Relaxed surfaces of Co5Ir2Pd8 (P-1)

Miller indices refer to the conventional cell with roughly a = 6.1 Å, b = 6.1 Å, c = 5.9 Å, alpha = 95.9°, beta = 72.0°, gamma = 90.0°. A slab's termination, or an adsorbate's site, needn't be the most stable one. Unless it was free, the lattice is the bulk crystal's, which may come from another functional.

A (212) slab (20 Co, 8 Ir and 32 Pd atoms, net moment 60.6 μB), relaxed in r2SCAN:
60
Lattice="7.0544 0 0 -2.5998 13.3025 0 0 0 21.0238" pbc="T T F"
Pd 5.813 5.291 7.139
Pd 4.805 10.582 7.149
Pd 6.385 2.619 7.183
Pd 1.482 4.431 7.214
Pd 0.403 9.713 7.208
Pd -0.049 12.409 7.238
Pd 4.295 13.267 7.155
Co 4.367 0.959 7.326
Ir 1.987 1.761 7.341
Co 3.364 6.237 7.326
Pd 0.895 7.065 7.26
Ir 5.235 7.929 7.342
Co 2.868 8.79 7.315
Co 2.329 11.454 7.296
Co 3.857 3.423 7.356
Pd 2.696 12.951 9.313
Co 2.901 0.667 9.35
Ir 4.804 2.344 9.413
Co 2.387 3.169 9.376
Pd -0.09 4.115 9.447
Pd 4.29 4.984 9.369
Co 1.814 5.852 9.387
Ir -1.149 9.408 9.445
Pd 3.261 10.286 9.361
Pd -1.6 12.106 9.438
Pd 0.403 1.443 9.49
Pd -0.6 6.763 9.506
Pd 3.716 7.618 9.467
Co 1.243 8.61 9.47
Co 0.763 11.066 9.451
Pd 2.754 4.675 11.534
Pd 1.157 12.658 11.518
Co 1.343 0.266 11.637
Pd 3.247 2.003 11.576
Co 0.77 2.949 11.648
Ir 5.407 3.775 11.611
Pd 2.158 7.314 11.586
Co -0.206 8.355 11.573
Ir 1.706 10.013 11.579
Co -0.686 10.811 11.554
Pd 3.896 11.803 11.557
Pd 5.922 1.134 11.655
Co 0.256 5.451 11.674
Pd 4.916 6.47 11.71
Pd 4.351 9.134 11.663
Co 6.355 2.695 13.667
Ir 1.17 4.357 13.683
Co 5.845 5.159 13.698
Co 5.282 7.966 13.728
Co 4.744 10.631 13.709
Ir 2.377 11.492 13.682
Co 4.248 13.184 13.697
Pd 1.675 1.687 13.809
Pd 3.826 3.5 13.84
Pd 0.606 7.012 13.786
Pd 0.154 9.707 13.816
Pd -0.338 12.355 13.764
Pd 4.398 0.827 13.885
Pd 3.317 6.154 13.869
Pd 2.806 8.838 13.875

A (212) slab with H2O added as an adsorbate (20 Co, 2 H, 8 Ir, 1 O and 32 Pd atoms, net moment 60.2 μB), relaxed in r2SCAN with the first 30 atoms held:
63
Lattice="7.0544 0 0 -2.5998 13.3025 0 0 0 21.0238" pbc="T T F"
Pd 6.385 2.619 5.933
Pd 5.813 5.291 5.889
Pd 4.805 10.582 5.899
Pd 4.295 13.267 5.905
Pd 1.482 4.431 5.964
Pd 0.895 7.065 6.01
Pd 0.403 9.713 5.958
Co 2.329 11.454 6.046
Pd -0.049 12.409 5.988
Co 4.367 0.959 6.076
Ir 1.987 1.761 6.091
Co 3.857 3.423 6.106
Co 3.364 6.237 6.076
Ir 5.235 7.929 6.092
Co 2.868 8.79 6.065
Co 2.901 0.667 8.1
Co 2.387 3.169 8.126
Pd 4.29 4.984 8.119
Co 1.814 5.852 8.137
Pd 3.261 10.286 8.111
Pd 2.696 12.951 8.063
Pd 0.403 1.443 8.24
Ir 4.804 2.344 8.163
Pd -0.09 4.115 8.197
Pd 3.716 7.618 8.217
Co 1.243 8.61 8.22
Ir -1.149 9.408 8.195
Co 0.763 11.066 8.201
Pd -1.6 12.106 8.188
Pd -0.6 6.763 8.256
Pd 3.249 2.004 10.328
Pd 2.761 4.674 10.278
Pd 2.164 7.316 10.324
Co -0.205 8.356 10.317
Ir 1.709 10.013 10.323
Co -0.687 10.813 10.3
Pd 3.896 11.803 10.304
Pd 1.155 12.659 10.266
Co 1.344 0.271 10.379
Pd 5.92 1.131 10.406
Co 0.774 2.942 10.393
Ir 5.408 3.774 10.355
Co 0.261 5.442 10.415
Pd 4.363 9.125 10.445
Pd 4.934 6.485 10.497
Co 6.351 2.682 12.414
Ir 1.171 4.35 12.434
Co 5.852 5.125 12.446
Ir 2.368 11.493 12.427
Pd 0.604 7.001 12.508
Pd 0.144 9.716 12.55
Co 4.723 10.654 12.457
Pd -0.341 12.359 12.511
Co 4.246 13.186 12.456
Pd 4.393 0.822 12.637
Pd 1.674 1.686 12.562
Pd 3.823 3.497 12.593
Pd 3.278 6.146 12.605
Co 5.244 7.99 12.616
Pd 2.758 8.838 12.62
O 5.322 7.761 14.744
H 4.584 7.162 14.932
H -0.93 7.252 14.927

A (212) slab with NH3 added as an adsorbate (20 Co, 3 H, 8 Ir, 1 N and 32 Pd atoms, net moment 59.7 μB), relaxed in r2SCAN with the first 30 atoms held:
64
Lattice="7.0544 0 0 -2.5998 13.3025 0 0 0 21.0238" pbc="T T F"
Pd 6.385 2.619 5.933
Pd 5.813 5.291 5.889
Pd 4.805 10.582 5.899
Pd 4.295 13.267 5.905
Pd 1.482 4.431 5.964
Pd 0.895 7.065 6.01
Pd 0.403 9.713 5.958
Co 2.329 11.454 6.046
Pd -0.049 12.409 5.988
Co 4.367 0.959 6.076
Ir 1.987 1.761 6.091
Co 3.857 3.423 6.106
Co 3.364 6.237 6.076
Ir 5.235 7.929 6.092
Co 2.868 8.79 6.065
Co 2.901 0.667 8.1
Co 2.387 3.169 8.126
Pd 4.29 4.984 8.119
Co 1.814 5.852 8.137
Pd 3.261 10.286 8.111
Pd 2.696 12.951 8.063
Pd 0.403 1.443 8.24
Ir 4.804 2.344 8.163
Pd -0.09 4.115 8.197
Pd 3.716 7.618 8.217
Co 1.243 8.61 8.22
Ir -1.149 9.408 8.195
Co 0.763 11.066 8.201
Pd -1.6 12.106 8.188
Pd -0.6 6.763 8.256
Pd 3.243 2.001 10.322
Pd 2.758 4.676 10.281
Pd 2.157 7.318 10.333
Co -0.201 8.354 10.318
Ir 1.719 10.025 10.336
Co -0.683 10.818 10.294
Pd 3.867 11.792 10.321
Pd 1.173 12.655 10.283
Co 1.344 0.255 10.387
Pd 5.923 1.132 10.395
Co 0.773 2.949 10.394
Ir 5.41 3.772 10.359
Co 0.258 5.452 10.422
Pd 4.356 9.134 10.405
Pd 4.917 6.469 10.458
Co 6.359 2.691 12.412
Ir 1.176 4.356 12.433
Co 5.851 5.157 12.446
Co 4.77 10.607 12.449
Co 4.26 13.209 12.429
Pd 0.618 7.006 12.541
Co 5.295 7.961 12.47
Pd 0.158 9.695 12.55
Ir 2.388 11.494 12.536
Pd -0.349 12.354 12.508
Pd 4.398 0.856 12.625
Pd 1.683 1.693 12.564
Pd 3.827 3.503 12.589
Pd 3.322 6.15 12.62
Pd 2.818 8.814 12.608
N 2.189 11.516 14.676
H 1.941 10.587 15.002
H 1.464 12.169 14.958
H 3.062 11.792 15.109
